Relaxed surfaces of HfTi3C2 (P-3m1)

Miller indices refer to the conventional cell with roughly a = 6.2 Å, c = 5.1 Å. A slab's termination, or an adsorbate's site, needn't be the most stable one. Unless it was free, the lattice is the bulk crystal's, which may come from another functional.

A (0001) slab with Cl added as an adsorbate (C8ClHf4Ti12), relaxed in r2SCAN with the first 12 atoms held:
25
Lattice="6.2274 0 0 -3.1137 5.3931 0 0 0 22.6751" pbc="T T F"
Hf 0 3.595 6.25
Ti 1.539 0.889 6.485
Ti 4.688 0.889 6.485
Ti 3.114 3.615 6.485
C 3.114 0.001 7.542
C 1.558 2.696 7.542
C 4.669 2.696 7.542
C 0 0 7.587
Ti 0 1.801 8.73
Ti -1.554 4.493 8.73
Ti 1.554 4.493 8.73
Hf 3.114 1.798 8.899
Hf 0 3.593 11.264
Ti 1.564 0.894 11.433
Ti 4.663 0.894 11.433
Ti 3.114 3.593 11.454
C 1.563 2.704 12.646
C 4.664 2.704 12.646
C 0 5.389 12.58
C 3.114 5.389 12.61
Ti 0 1.782 13.66
Ti -1.54 4.523 13.696
Ti 1.54 4.523 13.696
Hf 3.114 1.769 13.909
Cl 3.114 3.801 15.552

A (0001) slab with Cl added as an adsorbate (C8ClHf4Ti12), relaxed in r2SCAN with the first 12 atoms held:
25
Lattice="6.2274 0 0 -3.1137 5.3931 0 0 0 22.6751" pbc="T T F"
Hf 0 3.595 6.25
Ti 1.539 0.889 6.485
Ti 4.688 0.889 6.485
Ti 3.114 3.615 6.485
C 3.114 0.001 7.542
C 1.558 2.696 7.542
C 4.669 2.696 7.542
C 0 0 7.587
Ti 0 1.801 8.73
Ti -1.554 4.493 8.73
Ti 1.554 4.493 8.73
Hf 3.114 1.798 8.899
Hf 0.001 3.595 11.282
Ti 1.549 0.893 11.426
Ti 4.681 0.893 11.426
Ti 3.115 3.605 11.426
C 3.115 0 12.631
C -1.556 2.696 12.631
C 1.558 2.696 12.631
C -3.112 5.392 12.56
Ti 0.001 1.766 13.697
Ti -1.582 4.509 13.697
Ti 1.585 4.509 13.697
Hf 3.115 1.797 13.87
Cl 0.001 3.595 15.467

A (0001) slab with OH added as an adsorbate (C8HHf4OTi12), relaxed in r2SCAN with the first 12 atoms held:
26
Lattice="6.2274 0 0 -3.1137 5.3931 0 0 0 22.6751" pbc="T T F"
Hf 0 3.595 6.25
Ti 1.539 0.889 6.485
Ti 4.688 0.889 6.485
Ti 3.114 3.615 6.485
C 3.114 0.001 7.542
C 1.558 2.696 7.542
C 4.669 2.696 7.542
C 0 0 7.587
Ti 0 1.801 8.73
Ti -1.554 4.493 8.73
Ti 1.554 4.493 8.73
Hf 3.114 1.798 8.899
Hf 0.009 3.473 11.278
Ti 1.585 0.758 11.444
Ti 4.662 0.758 11.444
Ti 3.123 3.463 11.434
C 1.575 2.569 12.625
C 4.672 2.569 12.625
C 0.01 5.252 12.627
C 3.123 5.258 12.584
Ti 0.01 1.658 13.653
Ti -1.582 4.369 13.719
Ti 1.601 4.369 13.719
Hf 3.123 1.674 13.925
O 3.123 3.597 15.044
H 3.123 3.758 15.991

A (0001) slab with OH added as an adsorbate (C8HHf4OTi12), relaxed in r2SCAN with the first 12 atoms held:
26
Lattice="6.2274 0 0 -3.1137 5.3931 0 0 0 22.6751" pbc="T T F"
Hf 0 3.595 6.25
Ti 1.539 0.889 6.485
Ti 4.688 0.889 6.485
Ti 3.114 3.615 6.485
C 3.114 0.001 7.542
C 1.558 2.696 7.542
C 4.669 2.696 7.542
C 0 0 7.587
Ti 0 1.801 8.73
Ti -1.554 4.493 8.73
Ti 1.554 4.493 8.73
Hf 3.114 1.798 8.899
Hf -0.002 3.598 11.257
Ti 1.53 0.887 11.437
Ti 4.693 0.887 11.437
Ti 3.111 3.627 11.437
C 3.111 0.003 12.603
C 6.225 0.003 12.619
C 1.554 2.699 12.603
C 4.668 2.699 12.603
Ti -0.003 1.836 13.719
Ti -1.529 4.479 13.719
Ti 1.524 4.479 13.719
Hf 3.111 1.8 13.842
O -0.002 3.598 14.958
H -0.002 3.598 15.917
